Relaxed structures from a DFT study of interstitial H in amorphous InGaZnO4

They can include metastable forms and reference structures, such as a clean host or a free molecule. Learned potentials proposed many of the starting structures, and made any amorphous part.

A periodic cell (24 Ga, 1 H, 24 In, 96 O and 24 Zn atoms, charge -1), relaxed in HSE06:
169
Lattice="12.9229 0 0 0 12.9229 0 0 0 12.9229" pbc="T T T"
O 5.75 0.714 0.117
Ga 11.19 1.963 0.089
O 8.51 8.367 0.063
O 9.666 2.95 0.165
Ga 6.994 5.048 0.216
Ga 12.8 10.723 0.265
In 3.768 0.455 0.689
O 1.564 4.02 0.677
O 8.793 5.542 0.652
O 11.323 9.813 0.727
O 10.916 0.16 0.957
Ga 9.663 7.133 0.965
O 6.437 10.476 1.068
Ga 3.345 4.218 1.202
In 6.751 8.42 1.191
O 8.1 0.081 1.28
O 4.667 8.162 1.306
O 3.422 11.155 1.267
O 0.429 11.754 1.595
Ga 0.09 0.655 1.663
O 12.072 2.343 1.707
O 6.906 3.868 1.699
Ga 1.715 6.932 1.826
O 2.021 0.889 1.923
Zn 6.589 1.098 1.86
In 9.169 3.935 1.959
In 12.795 4.34 1.969
Ga 5.112 11.061 2.133
O 3.19 5.879 2.194
Ga 9.596 12.841 2.277
O 10.391 7.67 2.524
O 4.992 12.844 2.521
O 2.117 8.546 2.622
Zn 10.834 9.607 2.621
Zn 2.119 11.786 2.583
O 3.661 3.33 2.793
O 0.355 6.237 2.836
O 7.248 7.318 2.787
Ga 3.928 8.426 2.937
O 10.944 4.484 2.961
O 9.831 11.255 3.132
O 9.573 1.423 3.39
O 12.621 0.644 3.546
O 4.544 10.053 3.54
Ga 6.733 3.713 3.586
O 6.495 1.86 3.693
In 2.13 2.175 3.662
Zn 3.855 5.058 3.835
Zn 11.058 6.313 3.807
In 11.422 2.346 3.864
O 0.491 3.367 3.859
O 8.481 4.21 3.917
H 7.047 10.45 4.022
O 12.209 9.894 4.09
Ga 6.319 6.777 4.209
Zn 1.197 9.367 4.155
O 5.725 5.021 4.305
O 1.675 11.278 4.329
Zn 5.022 0.665 4.354
O 4.562 7.462 4.351
Zn 8.533 11.002 4.539
In 12.555 11.946 4.736
O 3.204 0.993 4.84
Zn 8.149 1.301 4.765
Zn 0.991 6.297 4.779
Zn 5.708 10.327 5.062
O 2.778 5.497 5.406
O 10.385 7.32 5.41
O 12.349 5.568 5.541
O 1.578 8.026 5.53
Zn 11.204 9.294 5.616
Zn 9.306 3.903 5.658
O 7.095 7.372 5.748
O 4.978 12.116 5.703
O 9.325 9.778 5.776
O 8.03 12.527 5.763
O 11.073 2.889 5.862
Zn 12.907 3.786 5.942
Zn 3.414 7.389 5.891
Ga 8.773 8.04 5.933
O 7.822 2.712 6.035
In 2.763 12.232 6.007
O 11.055 12.102 6.149
O 1.754 2.991 6.43
O 0.737 12.798 6.498
Ga 2.894 4.359 6.843
Zn 11.097 6.144 6.873
O 5.925 9.849 6.937
O 2.53 10.398 6.936
Zn 6.441 12.055 6.97
Zn 1.169 9.068 7.179
O 4.543 3.709 7.33
O 12.243 9.652 7.27
O 9.723 4.78 7.444
In 9.381 12.342 7.37
Ga 7.711 2.198 7.745
O 4.132 7.749 7.68
Zn 4.141 9.885 7.715
In 1.027 1.578 7.825
In 6.517 8.018 7.817
O 8.696 8.004 7.787
In 12.316 11.73 7.827
O 2.968 0.599 7.915
O 6.285 1.031 7.966
O 9.313 1.39 8.147
O 12.768 3.488 8.15
In 10.842 2.777 8.233
O 2.309 5.387 8.287
In 4.458 1.939 8.377
O 11.412 7.172 8.428
O 12.078 0.876 8.625
O 6.796 6.105 8.587
In 10.375 9.014 8.58
O 7.6 11.827 8.622
Zn 5.764 4.534 8.653
Ga 8.477 5.264 8.742
O 10.365 11.13 8.777
O 7.559 3.596 8.928
Ga 2.964 7.016 8.904
O 1.456 8.099 8.977
Zn 0.79 4.638 9.28
O 4.176 10.87 9.38
O 0.864 11.72 9.473
Ga 12.735 7.515 9.607
In 2.918 12.52 9.825
Ga 6.52 12.909 9.768
O 6.28 8.636 9.905
O 4.685 3.523 10.044
O 4.79 0.751 10.118
O 1.564 1.461 10.118
Zn 8.402 10.829 10.106
O 10.35 3.653 10.174
O 9.091 9.014 10.307
O 8.94 5.984 10.383
O 11.93 8.994 10.364
O 12.822 5.932 10.532
O 3.742 6.512 10.491
Zn 0.451 10.217 10.524
In 12.649 0.426 10.58
Ga 5.301 10.048 10.561
O 7.412 1.219 10.791
O 1.865 4.298 10.98
Ga 3.69 4.722 10.964
In 7.705 7.531 10.995
O 6.509 11.39 11.01
In 8.772 2.692 11.116
O 10.608 1.076 11.361
In 10.747 5.384 11.36
In 5.617 2.214 11.604
O 12.035 11.61 11.685
O 7.037 3.759 11.84
O 4.119 9.318 11.799
In 10.348 9.188 11.949
O 9.106 11.193 11.95
O 2.909 12.288 11.903
In 1.734 2.436 12.007
Ga 0.834 5.423 12.198
Ga 10.395 12.37 12.226
O 1.25 9.892 12.283
O 10.807 7.167 12.418
O 0.092 1.321 12.537
O 6.364 6.741 12.508
In 4.09 7.219 12.493
Ga 2.944 10.538 12.514
O 3.651 2.414 12.735
O 4.253 5.035 12.702
O 12.163 4.68 12.792
Zn 7.248 11.896 12.833
O 1.797 6.845 12.894

A periodic cell (24 Ga, 24 In, 96 O and 24 Zn atoms), relaxed in r2SCAN:
168
Lattice="12.9229 0 0 0 12.9229 0 0 0 12.9229" pbc="T T T"
O 5.773 0.731 0.139
Ga 11.126 1.913 0.081
O 9.645 2.963 0.119
Ga 6.968 5.067 0.201
Ga 12.75 10.724 0.266
O 8.786 5.568 0.596
In 3.777 0.478 0.719
O 1.582 4.004 0.683
O 11.252 9.831 0.704
Ga 9.679 7.153 0.903
O 10.866 0.109 0.956
O 6.449 10.492 1.056
Ga 3.369 4.184 1.195
In 6.785 8.43 1.166
O 8.084 0.036 1.335
O 4.712 8.127 1.33
O 3.427 11.119 1.324
O 0.402 11.731 1.614
Ga 0.075 0.642 1.65
O 12.03 2.316 1.696
O 6.902 3.873 1.687
Ga 1.734 6.926 1.824
O 2.008 0.884 1.916
Zn 6.609 1.126 1.879
In 9.17 3.967 1.91
In 12.805 4.319 1.927
Ga 5.142 11.085 2.139
O 3.195 5.854 2.201
Ga 9.583 12.759 2.318
O 10.405 7.639 2.484
O 4.998 12.86 2.545
O 2.157 8.559 2.593
Zn 10.846 9.549 2.599
Zn 2.106 11.797 2.578
O 3.715 3.295 2.785
O 0.346 6.245 2.812
O 7.3 7.346 2.79
O 10.956 4.458 2.931
Ga 3.963 8.422 2.936
O 9.86 11.175 3.21
O 9.588 1.314 3.463
O 4.736 10.002 3.547
O 12.659 0.632 3.555
Ga 6.758 3.717 3.589
O 6.536 1.858 3.713
In 2.136 2.177 3.654
Zn 11.11 6.274 3.722
O 0.495 3.373 3.839
Zn 3.887 5.022 3.823
In 11.416 2.319 3.854
O 8.508 4.228 3.894
Zn 1.214 9.349 4.11
O 12.207 9.829 4.082
Ga 6.331 6.801 4.183
O 5.753 5.037 4.308
O 1.703 11.26 4.326
Zn 5.064 0.692 4.374
O 4.576 7.478 4.378
Zn 1.036 6.253 4.724
In 12.584 11.898 4.721
O 3.24 1.013 4.833
Zn 8.159 1.229 4.813
Zn 9.445 11.197 5.061
O 10.412 7.254 5.326
O 2.807 5.471 5.386
Zn 4.912 10.235 5.389
O 12.389 5.541 5.483
O 1.601 7.988 5.466
Zn 9.346 3.902 5.609
Zn 11.415 8.998 5.643
O 7.085 7.415 5.743
O 5.016 12.182 5.752
O 11.097 2.891 5.863
Zn 0.033 3.766 5.898
Zn 3.416 7.346 5.897
O 8.142 12.461 5.868
O 7.873 2.701 6.014
Ga 8.818 7.884 5.978
In 2.776 12.3 6.027
O 10.957 12.129 6.067
O 9.523 9.601 6.231
O 1.796 2.965 6.401
O 0.738 12.774 6.482
O 2.933 10.248 6.562
Ga 2.93 4.342 6.834
Zn 11.171 6.079 6.826
Zn 6.538 11.905 6.933
O 5.914 9.878 7.011
Zn 1.373 9.119 7.078
O 12.494 9.744 7.098
O 4.598 3.739 7.333
O 9.757 4.809 7.398
In 9.419 12.523 7.619
O 4.153 7.743 7.684
In 1.01 1.604 7.834
Ga 7.685 2.323 7.752
O 8.699 7.554 7.833
In 6.455 7.999 7.812
In 12.334 11.721 7.796
O 2.948 0.591 7.919
O 6.328 1.072 7.98
Zn 4.136 9.82 7.958
O 12.804 3.529 8.109
In 10.845 2.897 8.212
O 11.49 7.32 8.216
O 9.277 1.54 8.298
In 4.464 1.941 8.345
O 2.322 5.385 8.263
In 10.281 9.049 8.447
O 12.031 0.888 8.564
Ga 8.496 5.562 8.604
O 7.619 11.829 8.671
Zn 5.776 4.552 8.754
O 6.682 6.203 8.815
O 10.487 11.15 8.76
O 7.615 3.766 8.879
Ga 2.972 6.997 8.906
O 1.52 8.158 8.897
Zn 0.8 4.665 9.269
Ga 12.759 7.593 9.485
O 4.026 10.854 9.499
O 0.871 11.743 9.459
Ga 6.522 0.053 9.744
O 6.297 8.785 9.9
In 2.875 12.597 9.9
O 4.662 3.511 10.045
O 4.769 0.763 10.113
O 1.514 1.49 10.116
O 10.474 3.65 10.204
O 9.058 9.001 10.192
Zn 8.163 10.706 10.178
O 8.989 6.01 10.342
O 11.913 9.03 10.269
O 12.841 6.018 10.453
O 3.744 6.515 10.496
Zn 0.42 10.255 10.522
In 12.572 0.437 10.555
Ga 5.237 10.094 10.653
O 7.402 1.274 10.787
In 7.651 7.49 10.933
In 8.759 2.791 11.012
O 1.851 4.325 10.975
Ga 3.685 4.721 10.972
O 6.433 11.462 11.034
O 10.562 1.037 11.341
In 10.772 5.417 11.333
In 5.609 2.238 11.621
O 11.99 11.587 11.663
O 7.016 3.813 11.795
In 10.34 9.202 11.856
O 4.091 9.317 11.87
O 9.038 11.154 11.929
In 1.685 2.456 12.029
O 2.886 12.303 11.974
Ga 0.836 5.497 12.147
Ga 10.333 12.331 12.211
O 1.21 9.894 12.284
O 10.856 7.207 12.384
O 0.054 1.29 12.537
O 6.344 6.761 12.487
In 4.088 7.214 12.513
Ga 2.897 10.539 12.567
O 3.64 2.423 12.729
O 4.281 5.022 12.706
O 12.199 4.731 12.766
Zn 7.218 11.944 12.84
O 1.828 6.869 12.887
O 8.515 8.37 12.909

A periodic cell (24 Ga, 1 H, 24 In, 96 O and 24 Zn atoms, charge +1), relaxed in r2SCAN:
169
Lattice="12.9229 0 0 0 12.9229 0 0 0 12.9229" pbc="T T T"
Ga 11.203 1.95 0.046
O 5.814 0.703 0.115
O 9.678 2.935 0.115
O 8.542 8.337 0.072
Ga 6.986 5.026 0.209
Ga 12.755 10.777 0.29
O 8.809 5.533 0.623
In 3.807 0.439 0.661
O 1.586 4 0.66
O 11.27 9.863 0.746
O 10.873 0.164 0.88
Ga 9.702 7.111 0.966
O 6.487 10.421 1.05
Ga 3.374 4.156 1.193
O 4.721 8.155 1.295
In 6.815 8.362 1.252
O 3.432 11.083 1.262
O 8.072 12.841 1.434
Ga 0.117 0.696 1.643
O 12.059 2.336 1.699
O 6.899 3.818 1.678
O 0.351 11.753 1.707
Ga 1.778 6.907 1.816
O 2.03 0.888 1.911
Zn 6.595 1.063 1.874
In 9.16 3.922 1.925
In 12.81 4.351 1.926
Ga 5.138 11.017 2.072
O 3.247 5.843 2.182
Ga 9.653 12.858 2.272
O 10.415 7.672 2.546
Zn 2.117 11.865 2.5
O 4.974 12.797 2.495
O 2.237 8.492 2.649
Zn 10.93 9.562 2.626
O 3.649 3.269 2.802
O 0.373 6.261 2.812
O 7.236 7.154 2.815
O 10.942 4.499 2.921
Ga 4.054 8.327 2.955
O 10.274 11.415 3.285
O 9.617 1.383 3.451
O 4.784 9.972 3.547
O 12.733 0.713 3.588
Ga 6.717 3.661 3.571
O 6.514 1.802 3.696
In 2.086 2.175 3.733
In 11.426 2.422 3.845
Zn 3.849 4.991 3.829
Zn 11.107 6.326 3.773
O 0.475 3.452 3.864
O 8.47 4.179 3.893
Zn 1.314 9.296 4.149
O 12.381 9.884 4.107
H 3.337 10.646 4.053
O 2.407 10.994 4.175
Zn 5.042 0.601 4.339
Ga 6.356 6.654 4.296
O 5.696 4.92 4.357
O 4.625 7.425 4.428
In 12.136 11.969 4.558
Zn 0.985 6.27 4.74
O 7.922 9.764 4.67
O 3.213 0.937 4.824
Zn 8.148 1.294 4.794
Zn 9.094 11.247 4.86
Zn 6 10.179 5.056
O 2.74 5.485 5.366
O 12.2 5.693 5.445
O 10.311 7.645 5.375
Zn 9.246 3.944 5.644
O 1.555 7.989 5.571
Ga 8.589 8.335 5.624
Zn 11.59 9.03 5.65
O 5.062 12.028 5.625
O 11.054 2.933 5.864
Zn 12.864 3.898 5.919
O 7.193 7.149 5.853
Zn 3.417 7.339 5.916
O 8.093 12.574 5.903
O 7.802 2.718 6.037
In 2.793 12.237 6.042
O 10.738 11.636 6.083
O 0.605 12.64 6.249
O 1.736 2.992 6.313
Ga 2.888 4.349 6.811
Zn 10.952 6.258 6.811
O 5.907 9.844 6.969
O 2.499 10.423 6.966
Zn 6.439 11.993 6.981
O 4.554 3.75 7.319
Zn 1.256 9.014 7.253
O 12.307 9.575 7.316
O 9.688 4.837 7.398
O 8.687 8.791 7.433
In 9.367 12.416 7.647
In 0.994 1.6 7.726
Ga 7.648 2.2 7.741
O 4.117 7.745 7.689
Zn 4.128 9.855 7.693
In 12.371 11.665 7.736
In 6.623 8.074 7.817
O 2.909 0.614 7.861
O 6.253 0.993 7.969
O 12.785 3.54 8.063
O 9.275 1.477 8.247
In 10.84 2.841 8.154
O 2.29 5.374 8.251
In 4.439 1.969 8.384
O 11.308 7.188 8.414
O 12.068 0.866 8.458
Zn 5.766 4.639 8.633
In 10.4 9.111 8.595
O 6.907 6.199 8.711
O 7.579 11.78 8.692
Ga 8.529 5.178 8.822
O 7.495 3.608 8.916
Ga 2.962 6.986 8.912
O 10.565 11.232 8.857
O 1.438 8.056 9.002
Zn 0.794 4.63 9.27
O 4.145 10.883 9.345
O 0.848 11.71 9.444
Ga 12.683 7.492 9.58
In 2.878 12.522 9.819
Ga 6.459 12.894 9.785
O 6.339 8.737 9.91
O 4.718 3.533 10.011
O 4.732 0.76 10.122
O 1.51 1.47 10.066
O 10.309 3.697 10.078
Zn 8.111 10.618 10.187
O 9.076 8.949 10.273
O 8.99 5.987 10.411
O 11.911 8.986 10.355
In 12.597 0.414 10.489
O 12.808 5.913 10.509
O 3.79 6.486 10.474
Zn 0.407 10.233 10.541
Ga 5.21 10.041 10.565
O 7.394 1.195 10.778
O 1.878 4.289 10.953
Ga 3.71 4.7 10.958
In 7.661 7.468 10.988
In 8.789 2.653 11.054
O 6.404 11.396 11.055
O 10.601 1.073 11.277
In 10.752 5.369 11.389
In 5.635 2.233 11.606
O 12.012 11.609 11.67
O 7.072 3.766 11.805
O 4.039 9.27 11.768
In 10.335 9.17 11.943
O 9.044 11.166 11.921
O 2.877 12.274 11.914
In 1.728 2.414 11.98
Ga 10.342 12.355 12.14
Ga 0.854 5.417 12.169
O 1.187 9.907 12.316
O 0.085 1.282 12.524
O 6.364 6.721 12.512
In 4.106 7.187 12.499
O 10.889 7.166 12.459
Ga 2.901 10.507 12.514
O 3.663 2.396 12.718
O 4.293 4.989 12.698
O 12.189 4.621 12.754
Zn 7.253 11.873 12.849
O 1.828 6.831 12.88

A periodic cell (24 Ga, 1 H, 24 In, 96 O and 24 Zn atoms, charge +1), relaxed in HSE06:
169
Lattice="12.9229 0 0 0 12.9229 0 0 0 12.9229" pbc="T T T"
O 5.804 0.726 0.114
Ga 11.202 1.937 0.057
O 9.672 2.91 0.147
O 8.535 8.337 0.073
Ga 7.005 5.028 0.208
Ga 12.772 10.765 0.27
In 3.809 0.44 0.641
O 8.823 5.535 0.622
O 1.573 4.001 0.661
O 11.287 9.854 0.724
O 10.881 0.155 0.889
Ga 9.706 7.116 0.956
O 6.481 10.404 1.061
Ga 3.353 4.178 1.197
O 3.439 11.079 1.244
O 4.725 8.126 1.293
In 6.81 8.353 1.252
O 8.08 12.826 1.441
Ga 0.114 0.68 1.639
O 12.068 2.326 1.696
O 6.921 3.844 1.681
O 0.367 11.746 1.674
Ga 1.772 6.9 1.821
O 2.03 0.877 1.899
Zn 6.596 1.041 1.872
In 9.169 3.938 1.926
In 12.808 4.337 1.928
Ga 5.131 11.012 2.07
O 3.235 5.84 2.195
Ga 9.66 12.85 2.278
O 10.432 7.667 2.529
Zn 2.123 11.851 2.479
O 4.965 12.79 2.481
O 2.237 8.482 2.649
Zn 10.94 9.566 2.612
O 3.634 3.274 2.789
O 0.376 6.241 2.815
O 7.234 7.179 2.824
O 10.951 4.482 2.917
Ga 4.053 8.32 2.948
O 10.27 11.404 3.283
O 9.634 1.357 3.467
O 4.782 9.965 3.541
O 12.709 0.682 3.571
Ga 6.732 3.66 3.562
O 6.509 1.804 3.687
In 2.092 2.159 3.69
In 11.432 2.401 3.841
Zn 3.857 4.984 3.837
Zn 11.129 6.318 3.757
O 0.48 3.413 3.855
O 8.487 4.15 3.888
Zn 1.321 9.302 4.147
O 12.384 9.894 4.111
H 3.337 10.649 4.055
O 2.414 10.999 4.166
Zn 5.023 0.598 4.328
O 5.712 4.922 4.338
Ga 6.354 6.659 4.295
O 4.618 7.416 4.418
In 12.128 11.965 4.573
O 7.924 9.771 4.691
O 3.192 0.945 4.823
Zn 8.144 1.301 4.791
Zn 0.988 6.266 4.753
Zn 9.092 11.255 4.859
Zn 5.996 10.181 5.063
O 2.74 5.471 5.377
O 10.314 7.655 5.374
O 12.204 5.685 5.451
O 1.552 7.994 5.568
Ga 8.592 8.336 5.623
O 5.056 12.033 5.626
Zn 9.258 3.919 5.65
Zn 11.6 9.034 5.653
O 7.189 7.164 5.845
O 11.058 2.921 5.854
Zn 12.848 3.878 5.923
Zn 3.415 7.331 5.913
O 8.095 12.581 5.908
O 7.798 2.718 6.04
In 2.777 12.25 6.04
O 10.734 11.656 6.085
O 0.595 12.627 6.25
O 1.706 2.999 6.366
Ga 2.87 4.346 6.829
Zn 10.944 6.262 6.809
O 5.909 9.84 6.979
O 2.514 10.438 6.957
Zn 6.44 12.018 6.976
O 4.527 3.736 7.335
Zn 1.262 9.034 7.251
O 12.312 9.598 7.316
O 9.693 4.831 7.415
O 8.697 8.777 7.436
In 9.366 12.431 7.639
Ga 7.648 2.207 7.742
O 4.086 7.751 7.692
Zn 4.13 9.855 7.707
In 12.365 11.677 7.741
In 0.99 1.607 7.764
In 6.646 8.087 7.819
O 2.904 0.623 7.871
O 6.254 1.005 7.972
O 12.757 3.529 8.101
O 9.283 1.487 8.222
In 10.827 2.854 8.182
O 2.281 5.38 8.261
In 4.442 1.962 8.387
O 11.315 7.215 8.399
O 12.077 0.858 8.477
Zn 5.756 4.635 8.625
In 10.399 9.12 8.595
O 6.895 6.201 8.671
O 7.588 11.805 8.696
Ga 8.505 5.189 8.812
O 10.551 11.232 8.834
O 7.483 3.62 8.898
Ga 2.948 6.992 8.918
O 1.427 8.061 9.002
Zn 0.782 4.641 9.274
O 4.141 10.874 9.365
O 0.853 11.718 9.44
Ga 12.674 7.504 9.577
In 2.885 12.52 9.816
Ga 6.47 12.903 9.794
O 6.349 8.725 9.915
O 4.706 3.535 10.022
O 4.739 0.758 10.112
O 1.508 1.467 10.076
O 10.292 3.69 10.115
Zn 8.14 10.647 10.186
O 9.082 8.962 10.276
O 8.98 5.999 10.396
O 11.907 8.995 10.353
In 12.607 0.416 10.496
O 12.794 5.928 10.508
O 3.766 6.485 10.481
Zn 0.417 10.231 10.525
Ga 5.231 10.038 10.564
O 7.391 1.223 10.769
O 1.86 4.293 10.963
Ga 3.691 4.699 10.962
In 7.677 7.482 11.001
In 8.784 2.658 11.102
O 6.421 11.394 11.053
O 10.61 1.068 11.293
In 10.751 5.381 11.374
In 5.628 2.237 11.6
O 12.029 11.617 11.666
O 7.068 3.759 11.818
O 4.066 9.268 11.774
In 10.337 9.168 11.937
O 9.068 11.168 11.927
O 2.903 12.267 11.902
In 1.721 2.421 11.98
Ga 10.367 12.351 12.149
Ga 0.841 5.426 12.174
O 1.206 9.911 12.295
O 10.866 7.172 12.434
O 0.086 1.292 12.519
O 6.374 6.712 12.507
In 4.11 7.183 12.492
Ga 2.918 10.505 12.497
O 3.646 2.384 12.697
O 4.266 4.996 12.698
O 12.177 4.654 12.764
O 1.822 6.826 12.89
Zn 7.279 11.835 12.864

A periodic cell (24 Ga, 1 H, 24 In, 96 O and 24 Zn atoms, charge +1), relaxed in r2SCAN:
169
Lattice="12.9229 0 0 0 12.9229 0 0 0 12.9229" pbc="T T T"
Ga 11.18 2.003 0.045
O 5.777 0.675 0.121
O 9.698 3.071 0.068
O 8.497 8.316 0.058
Ga 6.929 4.963 0.208
Ga 12.702 10.753 0.302
In 3.764 0.467 0.691
O 1.569 4.006 0.67
O 8.619 5.577 0.847
O 11.228 9.82 0.763
O 10.831 0.227 0.866
Ga 9.644 7.097 1
In 6.687 8.334 1.031
O 6.501 10.444 1.129
Ga 3.358 4.158 1.199
O 4.645 8.097 1.314
O 3.392 11.047 1.351
O 8.03 12.89 1.448
Ga 0.061 0.687 1.64
O 12.038 2.358 1.699
O 6.847 3.716 1.682
O 0.32 11.766 1.664
O 1.981 0.894 1.861
Zn 6.557 1.138 1.874
In 12.784 4.369 1.948
Ga 1.775 6.949 1.867
In 9.133 3.867 1.975
Ga 5.115 11.102 2.106
O 3.2 5.827 2.197
Ga 9.627 12.918 2.272
O 4.923 12.865 2.518
O 10.31 7.654 2.596
Zn 2.078 11.842 2.569
O 2.241 8.538 2.714
Zn 10.847 9.568 2.667
O 3.633 3.26 2.794
O 0.345 6.287 2.814
O 10.911 4.492 2.947
O 7.015 7.679 2.996
Ga 4.061 8.445 2.998
O 10.318 11.506 3.23
O 9.531 1.546 3.349
O 5.056 9.962 3.549
O 12.702 0.733 3.582
Ga 6.687 3.663 3.589
O 6.469 1.819 3.735
In 2.025 2.156 3.663
Zn 3.755 4.963 3.842
Zn 11.047 6.297 3.808
Zn 6.882 9.487 3.785
In 11.422 2.402 3.865
O 0.463 3.473 3.867
O 8.398 4.31 3.916
O 12.237 9.757 4.114
Zn 1.291 9.368 4.198
O 5.642 4.972 4.269
Ga 6.236 6.687 4.34
O 1.647 11.267 4.296
Zn 4.974 0.641 4.394
O 4.536 7.482 4.479
In 12.446 11.891 4.581
Zn 0.954 6.255 4.735
O 8.484 9.664 4.662
O 3.123 0.966 4.789
Zn 8.122 1.293 4.772
Zn 9.346 11.353 4.892
O 2.719 5.502 5.395
O 12.227 5.624 5.48
O 10.363 7.453 5.474
Zn 9.249 3.955 5.625
O 1.433 7.989 5.591
Ga 8.71 8.203 5.75
Zn 11.678 8.841 5.665
O 7.138 7.22 5.845
O 4.895 12.226 5.792
O 8.11 12.551 5.846
O 11.037 2.926 5.871
Zn 12.891 3.853 5.938
Zn 3.3 7.386 5.936
O 7.806 2.727 6.019
H 5.566 9.789 5.991
In 2.738 12.225 5.991
O 10.866 11.858 6.082
O 1.741 3.003 6.368
O 0.628 12.762 6.417
Ga 2.89 4.356 6.834
Zn 6.423 12.009 6.844
Zn 11.041 6.131 6.903
O 5.852 9.857 6.916
O 2.484 10.353 6.876
O 4.568 3.765 7.323
Zn 1.193 9.037 7.292
O 12.239 9.584 7.331
O 9.677 4.8 7.415
O 8.64 8.701 7.517
In 9.341 12.426 7.627
Ga 7.648 2.218 7.724
O 4.12 7.76 7.698
In 0.991 1.582 7.753
In 6.557 8.014 7.823
Zn 4.037 9.864 7.769
In 12.319 11.701 7.764
O 2.9 0.608 7.898
O 6.278 1.01 7.968
O 12.772 3.538 8.096
In 10.844 2.799 8.151
O 9.251 1.468 8.253
In 4.437 1.939 8.327
O 2.286 5.389 8.266
O 12.028 0.889 8.538
O 11.317 7.166 8.458
In 10.39 9.086 8.628
O 7.534 11.739 8.628
Zn 5.774 4.613 8.677
O 6.929 6.176 8.771
O 10.489 11.21 8.85
O 7.489 3.585 8.942
Ga 8.581 5.111 8.889
Ga 2.954 6.991 8.925
O 1.432 8.067 9.03
Zn 0.798 4.623 9.287
O 4.088 10.863 9.385
O 0.823 11.706 9.465
Ga 12.684 7.491 9.626
Ga 6.46 12.881 9.733
In 2.859 12.546 9.849
O 6.257 8.716 9.861
O 4.704 3.511 10.011
O 10.238 3.724 10.029
O 4.74 0.741 10.099
O 1.511 1.456 10.111
Zn 8.139 10.661 10.176
O 9.033 8.946 10.289
O 11.886 8.976 10.393
In 12.583 0.42 10.525
O 12.81 5.909 10.542
O 8.986 5.969 10.466
O 3.774 6.476 10.484
Ga 5.189 10.046 10.585
Zn 0.379 10.241 10.566
O 7.393 1.136 10.796
In 7.607 7.432 10.903
In 8.773 2.616 11.038
O 1.878 4.293 10.971
Ga 3.713 4.678 10.967
O 6.406 11.377 11.039
O 10.548 1.102 11.285
In 10.762 5.334 11.399
In 5.612 2.179 11.582
O 11.968 11.612 11.683
O 7.043 3.726 11.799
O 4.05 9.286 11.83
O 9.016 11.179 11.935
In 1.707 2.419 12.007
In 10.286 9.144 11.968
O 2.898 12.261 11.951
Ga 10.307 12.379 12.149
Ga 0.858 5.41 12.201
O 1.166 9.907 12.335
O 0.038 1.314 12.511
O 6.318 6.695 12.469
O 10.823 7.119 12.497
In 4.003 7.179 12.5
Ga 2.876 10.509 12.572
O 3.655 2.407 12.712
O 4.284 4.993 12.712
O 12.189 4.611 12.765
O 1.801 6.851 12.915
Zn 7.218 11.912 12.853
